Relaxed point defects in Ni3Ge (Pm-3m)

Each is one defect in a periodic cell, named by the atoms that it adds and removes. Nearby atoms may have rearranged, and its site needn't be the most stable one. Unless it was free, the lattice is the bulk crystal's, which may come from another functional.

One Ni vacancy (Ge16Ni47), relaxed in r2SCAN:
63
Lattice="-7.0653 -7.0653 0 0 7.0653 7.0653 -7.0653 0 -7.0653" pbc="T T T"
Ge -10.602 -3.537 -7.061
Ni -10.62 -5.299 -5.299
Ni -8.835 -3.533 -5.299
Ni -7.065 -1.758 -5.299
Ni -8.801 0.014 -5.299
Ni -5.329 0.014 -5.299
Ge -7.065 0.028 -3.56
Ge -10.602 -7.061 -3.537
Ni -8.835 -5.299 -3.533
Ge -10.602 -3.537 -3.537
Ge -7.065 -3.531 -3.531
Ni -12.365 -1.77 -3.534
Ni -8.831 -1.763 -3.534
Ni -5.3 -1.763 -3.534
Ni -8.801 1.766 -3.546
Ni -5.329 1.766 -3.546
Ni -7.065 -5.299 -1.758
Ni -12.365 -3.534 -1.77
Ni -8.831 -3.534 -1.763
Ni -5.3 -3.534 -1.763
Ni -10.598 -1.766 -1.766
Ni -7.065 -1.766 -1.766
Ni -3.533 -1.766 -1.766
Ni -12.365 0.001 -1.763
Ni -8.831 0.001 -1.77
Ni -5.3 0.001 -1.77
Ni -1.766 0.001 -1.763
Ni -7.065 1.766 -1.775
Ni -3.533 1.766 -1.766
Ni -8.801 -5.299 0.014
Ni -5.329 -5.299 0.014
Ge -7.065 -3.56 0.028
Ni -12.365 -1.763 0.001
Ni -8.831 -1.77 0.001
Ni -5.3 -1.77 0.001
Ni -1.766 -1.763 0.001
Ge -10.602 0.004 0.004
Ge -7.065 -0.001 -0.001
Ge -3.528 0.004 0.004
Ge 0 0.028 0.028
Ni -8.835 1.766 0.001
Ni -5.296 1.766 0.001
Ge -7.065 3.534 -0.001
Ge -3.528 3.529 0.004
Ni -8.801 -3.546 1.766
Ni -5.329 -3.546 1.766
Ni -7.065 -1.775 1.766
Ni -3.533 -1.766 1.766
Ni -8.835 0.001 1.766
Ni -5.296 0.001 1.766
Ni -7.065 1.766 1.766
Ni -3.51 1.766 1.766
Ni -5.296 3.532 1.766
Ni -3.533 5.299 1.766
Ge -7.065 -0.001 3.534
Ge -3.528 0.004 3.529
Ni -5.296 1.766 3.532
Ge -3.528 3.529 3.529
Ge 0 3.505 3.505
Ni -1.766 5.295 3.531
Ni -3.533 1.766 5.299
Ni -1.766 3.531 5.295
Ni 0 5.299 5.299

One Ge vacancy (Ge15Ni48, net moment 6.2 μB), relaxed in r2SCAN:
63
Lattice="-7.0653 -7.0653 0 0 7.0653 7.0653 -7.0653 0 -7.0653" pbc="T T T"
Ni -10.602 -5.301 -5.301
Ni -8.83 -3.528 -5.301
Ni -7.065 -1.74 -5.325
Ni -5.325 0 -5.325
Ge -7.065 0 -3.57
Ni -8.83 -5.301 -3.528
Ge -10.598 -3.533 -3.533
Ge -7.065 -3.533 -3.533
Ni -8.83 -1.764 -3.537
Ni -5.301 -1.764 -3.537
Ge -3.533 0 -3.533
Ni -5.301 1.764 -3.537
Ni -8.83 -3.537 -1.764
Ni -5.301 -3.537 -1.764
Ni -10.602 -1.764 -1.764
Ni -7.065 -1.769 -1.769
Ni -3.528 -1.764 -1.764
Ni -8.834 0 -1.769
Ni -5.297 0 -1.769
Ni -7.065 1.769 -1.769
Ni -3.528 1.764 -1.764
Ni -5.301 3.537 -1.764
Ni -7.065 -5.325 -1.74
Ni -1.74 0 -1.74
Ni -5.325 -5.325 0
Ge -7.065 -3.57 0
Ge -3.533 -3.533 0
Ni -8.834 -1.769 0
Ni -5.297 -1.769 0
Ni -1.74 -1.74 0
Ge -10.636 0 0
Ge -7.065 0 0
Ge -3.495 0 0
Ni -1.74 1.74 0
Ni -8.834 1.769 0
Ni -5.297 1.769 0
Ge -3.533 3.533 0
Ge -7.065 3.57 0
Ni -5.325 5.325 0
Ni -1.74 0 1.74
Ni 0 1.74 1.74
Ni -5.301 -3.537 1.764
Ni -7.065 -1.769 1.769
Ni -3.528 -1.764 1.764
Ni -8.834 0 1.769
Ni -5.297 0 1.769
Ni -7.065 1.769 1.769
Ni -3.528 1.764 1.764
Ni -5.301 3.537 1.764
Ni -1.764 3.528 1.764
Ni -3.537 5.301 1.764
Ni -5.301 -1.764 3.537
Ge -3.533 0 3.533
Ni -5.301 1.764 3.537
Ni -1.764 1.764 3.528
Ge -3.533 3.533 3.533
Ge 0 3.533 3.533
Ni -1.764 5.301 3.537
Ge -7.065 0 3.57
Ni -5.325 0 5.325
Ni -3.537 1.764 5.301
Ni -1.764 3.537 5.301
Ni 0 5.325 5.325
